Relaxed surfaces of In3GaN4 (P63mc)

Miller indices refer to the conventional cell with roughly a = 6.9 Å, c = 5.6 Å. A slab's termination, or an adsorbate's site, needn't be the most stable one. Unless it was free, the lattice is the bulk crystal's, which may come from another functional.

A (10-10) slab (4 Ga, 12 In and 16 N atoms), relaxed in r2SCAN+rVV10:
32
Lattice="5.5756 0 0 0 6.8875 0 0 0 24.5289" pbc="T T F"
N 1.917 3.444 7.238
N 2.174 0 7.263
In 0.14 0 7.438
Ga 0.159 3.444 7.671
In 2.757 1.782 8.18
N 4.91 1.816 8.226
In 2.757 5.106 8.18
N 4.91 5.071 8.226
N 2.154 1.84 10.328
N 2.154 5.047 10.328
In 0 1.743 10.35
In 0 5.144 10.35
Ga 2.77 3.444 11.249
In 2.759 0 11.261
N 4.715 3.444 11.28
N 4.924 0 11.403
N 2.137 3.444 13.126
N 1.927 0 13.249
Ga 5.558 0 13.28
In 5.546 3.444 13.268
N 4.942 1.604 14.201
In 2.787 1.701 14.179
In 2.787 5.187 14.179
N 4.942 5.284 14.201
N 2.122 1.627 16.303
In 5.545 1.662 16.349
In 5.545 5.225 16.349
N 2.122 5.26 16.303
Ga 2.947 0 16.858
In 2.928 3.444 17.091
N 4.705 0 17.291
N 4.962 3.444 17.266

A (10-10) slab (4 Ga, 12 In and 16 N atoms), relaxed in r2SCAN+rVV10:
32
Lattice="5.5756 0 0 0 6.8875 0 0 0 24.247" pbc="T T F"
N 2.172 1.607 7.211
N 2.172 5.281 7.211
In 0.142 1.697 7.418
In 0.142 5.19 7.418
Ga 2.751 0 8.068
N 4.701 0 8.127
In 2.766 3.444 8.066
N 4.907 3.444 8.299
N 2.149 0 10.017
N 1.93 3.444 10.105
In 5.562 0 10.157
Ga 0.004 3.444 10.189
In 2.759 1.758 11.08
N 4.929 1.832 11.079
In 2.759 5.13 11.08
N 4.929 5.056 11.079
N 2.141 1.832 13.168
In 5.547 1.758 13.167
N 2.141 5.056 13.168
In 5.547 5.13 13.167
In 2.774 0 14.09
Ga 2.792 3.444 14.058
N 4.718 3.444 14.142
N 4.936 0 14.23
N 2.119 3.444 15.948
N 1.913 0 16.12
Ga 5.539 0 16.179
In 5.554 3.444 16.181
In 2.929 1.697 16.829
In 2.929 5.19 16.829
N 4.96 1.607 17.036
N 4.96 5.281 17.036

A (11-20) slab (6 Ga, 18 In and 24 N atoms), relaxed in r2SCAN+rVV10 with the first 16 atoms held:
48
Lattice="5.5756 0 0 0 11.9294 0 0 0 23.0566" pbc="T T F"
N 2.166 1.056 10.614
N 4.954 10.873 10.614
In 0 1.011 10.691
In 2.788 10.918 10.691
N 4.954 4.909 10.828
In 2.788 4.954 10.751
In 0 6.976 10.751
N 2.166 7.021 10.828
In 2.788 2.022 12.443
N 4.954 2.112 12.443
Ga 0.007 3.976 12.443
N 1.945 3.976 12.443
Ga 2.795 7.953 12.443
N 4.733 7.953 12.443
N 2.166 9.817 12.443
In 0 9.907 12.443
N 4.949 4.948 7.19
N 2.161 6.982 7.19
N 2.167 1.128 7.348
N 4.954 10.802 7.348
In 2.891 5.043 7.378
In 0.103 6.887 7.378
In 0.13 0.819 7.463
In 2.918 11.11 7.463
Ga 2.787 1.994 8.963
N 4.731 1.982 8.955
N 2.153 3.836 8.988
In 5.571 3.943 8.964
In 2.783 7.986 8.964
N 4.941 8.094 8.988
N 1.943 9.948 8.955
Ga 5.575 9.936 8.963
N 4.936 4.9 14.065
N 2.149 7.029 14.065
In 2.777 4.986 14.165
In 5.565 6.943 14.165
In 5.552 0.999 14.271
N 2.139 1.052 14.279
In 2.765 10.93 14.271
N 4.927 10.877 14.279
Ga 2.911 2.23 15.594
Ga 0.123 9.7 15.594
In 0.101 3.775 15.746
In 2.889 8.154 15.746
N 4.693 1.972 15.948
N 2.153 3.902 15.904
N 4.941 8.027 15.904
N 1.905 9.958 15.948

A (21-30) slab (10 Ga, 30 In and 40 N atoms), relaxed in r2SCAN+rVV10:
80
Lattice="5.5756 0 0 0 18.2225 0 0 0 25.0949" pbc="T T F"
N 2.148 0.576 7.175
N 2.162 9.653 7.277
In 0.102 0.518 7.401
In 0.119 9.543 7.468
N 4.693 7.748 7.621
N 4.926 16.822 7.629
In 2.869 16.952 7.788
Ga 2.917 8.09 7.941
N 1.911 3.9 8.326
N 2.166 13.147 8.493
In 2.749 2.006 8.635
N 4.906 2.043 8.72
Ga 0.147 3.758 8.747
In 2.773 11.132 8.699
In 0.127 12.95 8.678
N 4.925 10.991 8.877
In 5.566 7.108 9.444
N 2.149 7.183 9.454
N 2.132 16.108 9.61
In 5.554 16.213 9.569
In 2.771 5.142 9.767
N 4.922 5.095 9.831
Ga 2.765 14.281 9.907
N 4.706 14.293 9.942
N 1.946 10.42 10.619
In 5.557 1.27 10.707
N 2.147 1.387 10.705
Ga 0.008 10.372 10.674
N 4.952 8.544 11.005
In 2.779 8.512 11.064
In 2.757 17.577 11.091
N 4.923 17.502 11.209
N 2.145 13.697 11.702
N 2.152 4.444 11.764
In 5.566 4.519 11.833
In 5.558 13.682 11.83
Ga 2.765 2.606 12.113
N 4.711 2.593 12.143
N 4.94 11.617 12.056
In 2.768 11.679 12.127
In 5.556 7.845 12.968
N 2.152 7.907 13.038
N 1.923 16.931 12.952
Ga 5.553 16.919 12.982
In 2.771 5.842 13.265
In 2.778 15.005 13.262
N 4.94 15.08 13.331
N 4.933 5.827 13.393
N 2.135 2.022 13.886
In 5.545 1.947 14.004
In 5.567 11.012 14.031
N 2.164 10.98 14.09
In 2.77 0.032 14.388
Ga 2.796 9.152 14.421
N 4.934 18.137 14.39
N 4.734 9.104 14.475
N 1.918 5.231 15.153
Ga 5.553 5.243 15.188
N 2.134 14.43 15.264
In 5.559 14.382 15.328
In 2.766 3.311 15.525
N 4.92 3.416 15.485
N 4.937 12.342 15.641
In 2.778 12.416 15.651
N 2.138 8.533 16.218
Ga 2.935 15.766 16.348
In 2.915 6.574 16.417
In 5.561 8.392 16.395
N 2.118 17.481 16.375
In 5.537 17.519 16.46
N 4.954 6.377 16.602
N 4.699 15.624 16.769
Ga 0.129 11.434 17.154
In 0.081 2.572 17.307
N 2.139 2.702 17.466
N 1.905 11.776 17.474
In 2.906 9.982 17.626
In 2.89 0.783 17.693
N 4.95 9.871 17.817
N 4.936 0.725 17.919

A (11-20) slab (12 Ga, 36 In and 48 N atoms), relaxed in r2SCAN+rVV10:
96
Lattice="5.5756 0 0 0 23.8589 0 0 0 24.6712" pbc="T T F"
N 1.905 4.011 7.034
N 4.945 2.076 7.065
N 4.691 7.983 7.113
In 2.901 2.216 7.234
N 2.157 9.918 7.171
In 0.113 9.771 7.337
Ga 0.129 3.738 7.411
Ga 2.916 8.254 7.492
In 5.553 0.87 8.728
N 4.931 4.919 8.718
In 2.773 5.004 8.69
N 2.145 7.05 8.784
In 5.558 6.968 8.76
N 2.138 18.861 8.817
N 2.13 1.041 8.872
In 2.768 11.081 8.862
N 4.919 16.83 8.899
N 4.946 22.713 8.941
N 4.921 10.909 9.005
In 0.08 18.773 9.012
N 2.159 13.093 9.071
In 2.858 16.924 9.083
In 2.906 22.938 9.077
In 0.119 12.87 9.209
N 4.723 1.947 10.469
Ga 2.784 1.995 10.522
N 2.153 3.859 10.481
In 5.556 3.904 10.549
Ga 5.543 21.861 10.548
In 2.776 8.032 10.635
N 4.949 8.073 10.578
Ga 0.003 9.933 10.636
N 1.942 9.99 10.596
In 2.756 19.879 10.586
N 4.914 20.004 10.608
N 1.912 21.844 10.567
Ga 2.758 13.927 10.682
N 4.701 13.933 10.718
N 2.128 15.778 10.738
In 5.547 15.895 10.707
N 2.14 1.037 12.104
In 5.543 0.978 12.177
In 2.767 4.943 12.232
N 4.936 10.88 12.241
N 4.929 22.767 12.2
N 4.932 4.898 12.341
In 5.55 6.963 12.345
In 2.762 10.931 12.326
N 2.144 12.996 12.33
In 2.762 22.821 12.292
N 2.149 7.014 12.431
In 5.555 12.951 12.44
In 5.55 18.932 12.379
In 2.755 16.917 12.494
N 2.141 18.986 12.471
N 4.928 16.857 12.568
N 4.915 2.117 13.934
In 2.759 1.999 13.964
N 1.913 3.961 13.953
Ga 5.546 3.967 13.989
Ga 2.791 7.961 14.035
In 5.564 9.862 14.036
N 4.73 7.905 14.075
N 2.161 9.821 14.093
In 2.768 13.99 14.122
Ga 5.572 15.899 14.149
Ga 2.755 19.892 14.123
N 4.7 19.909 14.104
N 2.126 21.749 14.063
In 5.544 21.874 14.085
N 4.941 14.035 14.19
N 1.935 15.947 14.202
In 2.907 5.024 15.463
In 0.071 0.97 15.589
N 4.947 4.801 15.6
In 0.118 18.815 15.594
N 2.133 6.985 15.666
N 2.158 19.04 15.73
In 2.868 22.98 15.659
N 2.131 1.065 15.772
In 5.556 6.813 15.809
N 4.918 16.853 15.799
N 4.932 10.844 15.887
In 2.77 10.926 15.912
In 2.765 17.024 15.943
N 4.926 22.892 15.854
In 5.561 12.89 15.981
N 2.144 12.975 15.953
Ga 0.128 9.64 17.179
In 2.901 8.123 17.335
Ga 2.916 14.156 17.26
In 0.113 15.678 17.437
N 4.944 7.976 17.5
N 1.903 9.911 17.559
N 4.692 13.883 17.637
N 2.157 15.818 17.606
